Relaxed structures from a DFT study of Hf(NMe2)4 adsorbed on bare monoclinic HfO2(-111)

They can include metastable forms and reference structures, such as a clean host or a free molecule. Learned potentials proposed many of the starting structures, and made any amorphous part.

A slab (C8H24Hf37N4O72), relaxed in r2SCAN+rVV10 with the first 36 atoms held:
145
Lattice="11.8704 0 0 -4.9449 11.0328 0 0 0 33" pbc="T T F"
O 7.925 3.174 5
O 2.319 6.852 5
O -3.286 10.529 5
O 10.59 0.415 5.448
O 4.985 4.093 5.448
O -0.62 7.771 5.448
O 4.385 0.5 5.553
O -1.22 4.177 5.553
O 5.045 7.855 5.553
O 8.164 0.628 5.949
Hf 9.442 2.306 5.904
O 2.559 4.306 5.949
Hf 3.837 5.984 5.904
O -3.046 7.983 5.949
Hf -1.768 9.662 5.904
O 1.771 1.988 6.135
O 8.036 5.665 6.135
O 2.431 9.343 6.135
Hf 3.791 2.556 6.16
Hf -1.815 6.234 6.16
Hf 4.451 9.911 6.16
Hf 6.25 0.095 6.445
Hf 0.579 0.316 6.425
Hf 0.645 3.773 6.445
Hf 6.844 3.994 6.425
Hf 6.91 7.45 6.445
Hf 1.239 7.671 6.425
O 5.826 2.099 6.943
O 0.221 5.776 6.943
O 6.486 9.454 6.943
O -0.571 2.208 7.154
O 5.695 5.886 7.154
O 0.089 9.564 7.154
O 8.513 3.061 7.492
O 2.908 6.738 7.492
O -2.697 10.416 7.492
O 3.741 2.888 8.123
O -1.88 6.582 8.128
O 4.4 10.241 8.134
O 6.635 0.179 8.498
O 1.028 3.843 8.496
O 7.306 7.542 8.504
O 0.231 0.25 8.738
O 6.499 3.946 8.729
O 0.884 7.636 8.73
Hf 5.491 2.024 9.025
Hf -0.136 5.717 9.047
Hf 6.157 9.371 9.04
O 4.21 0.435 9.216
O -1.389 4.098 9.191
O 4.877 7.788 9.188
Hf -0.286 2.231 9.259
Hf 5.987 5.927 9.271
Hf 0.371 9.609 9.313
O 9.637 1.662 9.55
Hf 8.543 3.538 9.492
Hf 2.931 7.221 9.482
Hf -2.671 10.876 9.505
O 4.05 5.356 9.573
O -1.568 9.036 9.598
Hf 8.375 0.078 9.733
Hf 2.767 3.771 9.711
Hf -2.814 7.423 9.779
O 1.774 1.823 10.047
O 2.423 9.195 10.047
O 8.023 5.518 10.068
O 1.638 5.617 10.223
O 7.218 1.911 10.273
O -3.989 9.272 10.328
O 4.532 2.91 10.619
O -1.127 6.537 10.627
O 5.171 10.231 10.652
O -0.293 2.645 11.266
O 6.015 6.434 11.278
O 0.422 10.115 11.327
O 8.831 3.537 11.593
O 3.233 7.269 11.617
O -2.368 10.902 11.684
O 2.411 3.726 11.771
O 3.077 11.028 11.835
O -3.14 7.372 11.903
Hf 1.38 1.798 12.303
Hf 7.614 1.996 12.318
Hf 7.68 5.46 12.336
Hf 1.987 5.692 12.285
Hf 2.049 9.112 12.277
O 0.839 7.467 12.363
Hf -3.605 9.352 12.392
O 0.213 0.114 12.639
Hf 4.475 3.305 12.564
O 6.5 3.794 12.604
O 0.062 5.084 12.615
Hf 5.111 10.575 12.618
Hf -1.118 6.833 12.716
Hf -1.211 3.455 12.843
O 5.721 1.475 12.892
Hf 5.077 7.156 12.867
O 6.35 8.839 12.876
Hf -0.604 10.983 12.931
O 9.461 1.584 13.236
O 3.265 1.812 13.179
O 3.889 5.286 13.184
O 9.505 5.273 13.317
O 3.897 9.044 13.331
O -1.74 8.961 13.418
O 0.338 2.629 13.756
O 6.59 6.269 13.77
O 0.88 9.726 13.857
H 1.385 5.415 14.627
H 1.836 7.178 14.573
N -0.242 6.776 14.866
C 1.17 6.434 15.022
H -3.352 7.662 15.007
H -3.107 10.889 15.043
N 3.942 0.095 15.171
H 2.37 1.52 15.323
Hf -0.469 8.982 15.396
H 4.684 2.054 15.534
H -0.721 4.808 15.5
C 2.583 0.473 15.56
H 5.908 0.767 15.557
H -2.04 5.976 15.677
H 2.426 10.023 15.715
C 4.88 1.009 15.827
C -0.966 5.851 15.759
C -3.443 8.101 16.003
H 7.648 8.885 15.953
H 1.461 6.377 16.077
N -2.187 8.619 16.494
H 2.423 0.325 16.633
H 8.024 7.309 16.651
C 2.305 9.567 16.698
H -0.672 6.001 16.805
H 3.084 8.795 16.805
N 0.979 8.995 16.843
H 4.788 0.953 16.92
H 2.503 10.329 17.468
C -2.35 9.076 17.861
H -3.219 9.745 17.962
C 0.877 8.305 18.116
H 1.671 7.549 18.223
H -0.083 7.796 18.215
H -1.471 9.628 18.203
H -2.514 8.238 18.556
H 0.982 8.996 18.966

A slab (C8H24Hf37N4O72), relaxed in r2SCAN+rVV10 with the first 36 atoms held:
145
Lattice="11.8704 0 0 -4.9449 11.0328 0 0 0 33" pbc="T T F"
O 7.925 3.174 5
O 2.319 6.852 5
O -3.286 10.529 5
O 10.59 0.415 5.448
O 4.985 4.093 5.448
O -0.62 7.771 5.448
O 4.385 0.5 5.553
O -1.22 4.177 5.553
O 5.045 7.855 5.553
O 8.164 0.628 5.949
Hf 9.442 2.306 5.904
O 2.559 4.306 5.949
Hf 3.837 5.984 5.904
O -3.046 7.983 5.949
Hf -1.768 9.662 5.904
O 1.771 1.988 6.135
O 8.036 5.665 6.135
O 2.431 9.343 6.135
Hf 3.791 2.556 6.16
Hf -1.815 6.234 6.16
Hf 4.451 9.911 6.16
Hf 6.25 0.095 6.445
Hf 0.579 0.316 6.425
Hf 0.645 3.773 6.445
Hf 6.844 3.994 6.425
Hf 6.91 7.45 6.445
Hf 1.239 7.671 6.425
O 5.826 2.099 6.943
O 0.221 5.776 6.943
O 6.486 9.454 6.943
O -0.571 2.208 7.154
O 5.695 5.886 7.154
O 0.089 9.564 7.154
O 8.513 3.061 7.492
O 2.908 6.738 7.492
O -2.697 10.416 7.492
O 3.741 2.887 8.123
O -1.88 6.582 8.128
O 4.399 10.24 8.134
O 6.635 0.179 8.499
O 1.028 3.843 8.496
O 7.306 7.542 8.504
O 0.231 0.25 8.739
O 6.499 3.946 8.73
O 0.884 7.636 8.73
Hf 5.491 2.023 9.025
Hf -0.136 5.716 9.046
Hf 6.157 9.371 9.04
O 4.21 0.435 9.216
O -1.389 4.098 9.191
O 4.877 7.788 9.188
Hf -0.286 2.23 9.259
Hf 5.986 5.926 9.27
Hf 0.37 9.608 9.312
Hf 8.543 3.538 9.493
Hf 2.931 7.221 9.482
Hf -2.671 10.876 9.505
O 9.636 1.662 9.55
O 4.05 5.356 9.574
O -1.568 9.036 9.599
Hf 8.375 0.078 9.733
Hf 2.767 3.771 9.711
Hf -2.815 7.423 9.778
O 1.774 1.823 10.048
O 2.423 9.195 10.047
O 8.023 5.517 10.068
O 1.638 5.617 10.222
O 7.218 1.911 10.274
O -3.989 9.271 10.327
O 4.533 2.91 10.619
O -1.128 6.536 10.626
O 5.171 10.232 10.652
O -0.293 2.644 11.267
O 6.015 6.431 11.278
O 0.423 10.116 11.327
O 8.831 3.537 11.594
O 3.234 7.269 11.618
O -2.367 10.901 11.684
O 2.411 3.726 11.771
O 3.077 11.028 11.835
O -3.142 7.371 11.902
Hf 1.38 1.798 12.303
Hf 7.614 1.996 12.319
Hf 7.681 5.46 12.336
Hf 1.988 5.692 12.284
Hf 2.05 9.113 12.276
O 0.839 7.468 12.356
Hf -3.604 9.351 12.392
O 0.213 0.113 12.637
Hf 4.475 3.306 12.564
O 6.5 3.794 12.605
O 0.063 5.084 12.613
Hf 5.111 10.576 12.617
Hf -1.117 6.835 12.713
Hf -1.211 3.457 12.842
O 5.722 1.474 12.899
Hf 5.077 7.157 12.866
O 6.351 8.839 12.875
Hf -0.605 10.982 12.93
O 9.461 1.584 13.236
O 3.265 1.812 13.18
O 3.89 5.285 13.184
O -2.364 5.275 13.317
O 3.898 9.045 13.33
O -1.737 8.953 13.413
O 0.339 2.631 13.756
O 6.591 6.271 13.771
O 0.88 9.727 13.856
H 1.406 5.424 14.616
H 1.848 7.191 14.562
N -0.227 6.775 14.863
C 1.187 6.442 15.012
H -3.329 7.63 15.017
H -3.131 10.811 15
N 3.909 0.078 15.162
H 2.294 1.457 15.286
Hf -0.462 8.977 15.395
C 2.533 0.417 15.528
H 4.594 2.054 15.533
H -0.684 4.798 15.486
H 5.847 0.799 15.597
H -2.013 5.954 15.681
H 2.411 10.1 15.72
C 4.807 1.016 15.837
C -0.937 5.837 15.753
C -3.421 8.065 16.015
H 7.664 8.843 15.969
H 1.485 6.384 16.065
N -2.168 8.591 16.505
H 2.357 0.264 16.597
H 8.054 7.266 16.66
C 2.307 9.618 16.692
H -0.637 5.981 16.799
H 3.102 8.859 16.774
N 0.994 9.016 16.833
H 4.686 0.965 16.927
H 2.495 10.364 17.479
C -2.333 9.043 17.873
H -3.207 9.705 17.977
C 0.914 8.296 18.09
H 1.718 7.548 18.173
H -0.038 7.773 18.188
H -1.458 9.599 18.218
H -2.493 8.201 18.566
H 1.019 8.971 18.953

A slab (C8H24Hf37N4O72), relaxed in r2SCAN+rVV10 with the first 36 atoms held:
145
Lattice="11.8704 0 0 -4.9449 11.0328 0 0 0 33" pbc="T T F"
O 7.925 3.174 5
O 2.319 6.852 5
O -3.286 10.529 5
O 10.59 0.415 5.448
O 4.985 4.093 5.448
O -0.62 7.771 5.448
O 4.385 0.5 5.553
O -1.22 4.177 5.553
O 5.045 7.855 5.553
O 8.164 0.628 5.949
Hf 9.442 2.306 5.904
O 2.559 4.306 5.949
Hf 3.837 5.984 5.904
O -3.046 7.983 5.949
Hf -1.768 9.662 5.904
O 1.771 1.988 6.135
O 8.036 5.665 6.135
O 2.431 9.343 6.135
Hf 3.791 2.556 6.16
Hf -1.815 6.234 6.16
Hf 4.451 9.911 6.16
Hf 6.25 0.095 6.445
Hf 0.579 0.316 6.425
Hf 0.645 3.773 6.445
Hf 6.844 3.994 6.425
Hf 6.91 7.45 6.445
Hf 1.239 7.671 6.425
O 5.826 2.099 6.943
O 0.221 5.776 6.943
O 6.486 9.454 6.943
O -0.571 2.208 7.154
O 5.695 5.886 7.154
O 0.089 9.564 7.154
O 8.513 3.061 7.492
O 2.908 6.738 7.492
O -2.697 10.416 7.492
O 3.74 2.885 8.134
O -1.864 6.565 8.123
O 4.385 10.259 8.128
O 6.646 0.187 8.504
O 1.03 3.857 8.499
O 7.293 7.52 8.496
O 0.224 0.281 8.731
O 6.496 3.928 8.738
O 0.894 7.624 8.729
Hf 5.497 2.016 9.04
Hf -0.114 5.701 9.025
Hf 6.129 9.394 9.046
O 4.218 0.433 9.189
O -1.395 4.112 9.216
O 4.877 7.775 9.191
Hf -0.29 2.253 9.312
Hf 5.98 5.908 9.259
Hf 0.381 9.604 9.27
Hf 8.54 3.521 9.504
Hf 2.939 7.216 9.493
Hf -2.674 10.898 9.482
O 9.642 1.681 9.599
O 4.032 5.339 9.55
O -1.555 9.034 9.574
Hf 2.77 3.756 9.733
Hf -2.838 7.448 9.711
Hf 8.396 0.068 9.778
O 1.764 1.839 10.046
O 8.04 5.5 10.048
O 2.418 9.195 10.068
O -3.967 9.294 10.222
O 7.222 1.917 10.328
O 1.613 5.589 10.274
O -1.072 6.588 10.619
O 5.138 10.214 10.626
O 4.512 2.877 10.652
O -0.237 2.76 11.327
O 5.972 6.32 11.267
O 0.41 10.108 11.278
O 3.226 7.214 11.594
O -2.372 10.946 11.618
O 8.843 3.546 11.684
O 2.418 3.672 11.835
O -3.194 7.403 11.771
O 8.069 0.016 11.902
Hf 1.391 1.757 12.275
Hf 7.646 5.475 12.304
Hf 2.009 5.674 12.319
Hf 2.076 9.137 12.336
Hf -3.617 9.369 12.285
O 0.179 0.113 12.356
Hf 7.607 1.996 12.392
Hf 4.452 3.221 12.618
O 6.48 3.79 12.641
Hf -1.129 6.983 12.564
O 0.896 7.471 12.607
O 6.328 8.761 12.612
Hf 5.149 10.513 12.714
Hf 5.055 7.135 12.842
O 5.691 1.483 12.875
Hf -1.264 3.626 12.93
O 0.117 5.151 12.894
Hf -0.527 10.834 12.866
O 3.856 5.261 13.236
O -2.339 5.488 13.18
O -1.715 8.962 13.184
O 3.239 1.689 13.33
O 3.901 8.952 13.317
O 9.475 1.602 13.413
O 6.605 6.31 13.757
O 0.986 9.948 13.771
O 0.223 2.37 13.856
H 7.664 9.097 14.616
H -3.759 10.863 14.561
N 6.036 10.454 14.862
H 7.872 0.29 15.005
H 8.099 3.499 15.026
C -4.422 10.117 15.011
N -1.671 3.765 15.167
H 8.608 5.169 15.309
Hf 10.752 1.624 15.396
C 8.833 4.125 15.548
H -0.953 5.732 15.527
H 5.568 8.48 15.487
H 0.283 4.458 15.573
H 1.762 2.71 15.73
H 4.246 9.643 15.68
C -0.751 4.691 15.829
C 5.32 9.521 15.753
C 7.782 0.727 16.003
H 6.999 1.507 15.957
H -4.124 10.059 16.064
N 9.037 1.248 16.493
H 8.667 3.975 16.619
H 2.438 10.962 16.649
C 1.653 2.224 16.7
H 2.436 1.452 16.774
N 0.33 1.643 16.841
H 5.62 9.664 16.798
H -0.856 4.642 16.921
H 1.855 2.962 17.49
C 8.873 1.703 17.86
H 8.003 2.371 17.962
C 0.241 0.923 18.098
H 1.034 0.163 18.179
H 11.152 0.415 18.198
H 9.751 2.255 18.205
H 8.708 0.864 18.555
H 0.359 1.596 18.962

A slab (C8H24Hf37N4O72), relaxed in r2SCAN+rVV10 with the first 36 atoms held:
145
Lattice="11.8704 0 0 -4.9449 11.0328 0 0 0 33" pbc="T T F"
O 7.925 3.174 5
O 2.319 6.852 5
O -3.286 10.529 5
O 10.59 0.415 5.448
O 4.985 4.093 5.448
O -0.62 7.771 5.448
O 4.385 0.5 5.553
O -1.22 4.177 5.553
O 5.045 7.855 5.553
O 8.164 0.628 5.949
Hf 9.442 2.306 5.904
O 2.559 4.306 5.949
Hf 3.837 5.984 5.904
O -3.046 7.983 5.949
Hf -1.768 9.662 5.904
O 1.771 1.988 6.135
O 8.036 5.665 6.135
O 2.431 9.343 6.135
Hf 3.791 2.556 6.16
Hf -1.815 6.234 6.16
Hf 4.451 9.911 6.16
Hf 6.25 0.095 6.445
Hf 0.579 0.316 6.425
Hf 0.645 3.773 6.445
Hf 6.844 3.994 6.425
Hf 6.91 7.45 6.445
Hf 1.239 7.671 6.425
O 5.826 2.099 6.943
O 0.221 5.776 6.943
O 6.486 9.454 6.943
O -0.571 2.208 7.154
O 5.695 5.886 7.154
O 0.089 9.564 7.154
O 8.513 3.061 7.492
O 2.908 6.738 7.492
O -2.697 10.416 7.492
O 3.741 2.887 8.123
O -1.879 6.582 8.129
O 4.399 10.24 8.134
O 6.635 0.18 8.498
O 1.027 3.842 8.495
O 7.305 7.542 8.504
O 0.23 0.251 8.737
O 6.499 3.946 8.729
O 0.884 7.636 8.731
Hf 5.492 2.023 9.025
Hf -0.136 5.717 9.047
Hf 6.156 9.371 9.039
O 4.21 0.435 9.214
O -1.389 4.098 9.191
O 4.878 7.788 9.192
Hf -0.286 2.231 9.259
Hf 5.987 5.925 9.27
Hf 0.371 9.608 9.312
Hf 8.544 3.539 9.493
Hf 2.931 7.22 9.482
Hf -2.671 10.877 9.504
O 9.636 1.663 9.55
O 4.05 5.356 9.572
O -1.567 9.036 9.601
Hf 8.375 0.079 9.734
Hf 2.767 3.769 9.71
Hf -2.815 7.422 9.779
O 1.773 1.823 10.047
O 2.424 9.195 10.045
O 8.024 5.518 10.068
O 1.639 5.614 10.22
O 7.219 1.912 10.275
O -3.989 9.272 10.324
O 4.534 2.911 10.619
O -1.13 6.532 10.629
O 5.172 10.238 10.65
O -0.294 2.644 11.268
O 6.014 6.418 11.28
O 0.425 10.122 11.326
O 8.83 3.539 11.596
O 3.235 7.268 11.617
O -2.372 10.904 11.681
O 2.41 3.723 11.771
O 3.078 11.026 11.836
O -3.14 7.372 11.903
Hf 1.379 1.798 12.307
Hf 7.614 1.996 12.32
Hf 7.683 5.461 12.341
Hf 1.988 5.689 12.281
O 0.837 7.467 12.328
Hf 2.045 9.112 12.275
Hf -3.607 9.351 12.388
Hf 4.477 3.301 12.565
O 6.503 3.792 12.617
O 0.066 5.088 12.624
Hf 5.107 10.572 12.617
O 0.214 0.11 12.657
Hf -1.113 6.842 12.715
Hf -1.212 3.458 12.843
O 6.34 8.833 12.846
O 5.721 1.468 12.886
Hf 5.075 7.153 12.863
Hf -0.609 10.977 12.929
O 9.461 1.586 13.236
O 3.263 1.809 13.181
O 3.89 5.28 13.182
O -2.359 5.278 13.32
O 3.893 9.042 13.337
O -1.734 8.971 13.405
O 0.338 2.632 13.759
O 6.592 6.275 13.774
O 0.869 9.696 13.858
H 1.892 7.16 14.494
H 1.425 5.408 14.637
N -0.177 6.799 14.859
H 1.844 0.066 15.003
C 1.229 6.444 14.994
H -3.712 9.091 14.96
N 3.963 0.108 15.169
H -0.672 4.816 15.436
Hf -0.483 8.986 15.406
H 2.506 1.624 15.464
H 4.807 2.031 15.488
C 2.631 0.545 15.593
H 5.962 0.679 15.555
C -0.893 5.854 15.735
H -1.967 6.008 15.686
H 2.561 8.97 15.687
C 4.948 0.985 15.809
H 7.798 7.585 15.799
C -3.631 8.585 15.927
H 1.55 6.43 16.043
N -2.26 8.531 16.377
H 2.445 0.286 16.643
H 7.598 9.151 16.621
C 2.305 9.196 16.723
H -0.565 5.957 16.777
H 4.842 0.967 16.901
N 0.868 9.19 16.933
H 2.732 10.185 16.95
H 2.816 8.469 17.373
H -2.773 6.979 17.724
C -2.247 7.945 17.709
H -1.231 7.766 18.06
C 0.565 9.632 18.281
H -2.749 8.596 18.442
H -0.504 9.809 18.411
H 1.084 10.575 18.507
H 0.883 8.9 19.039
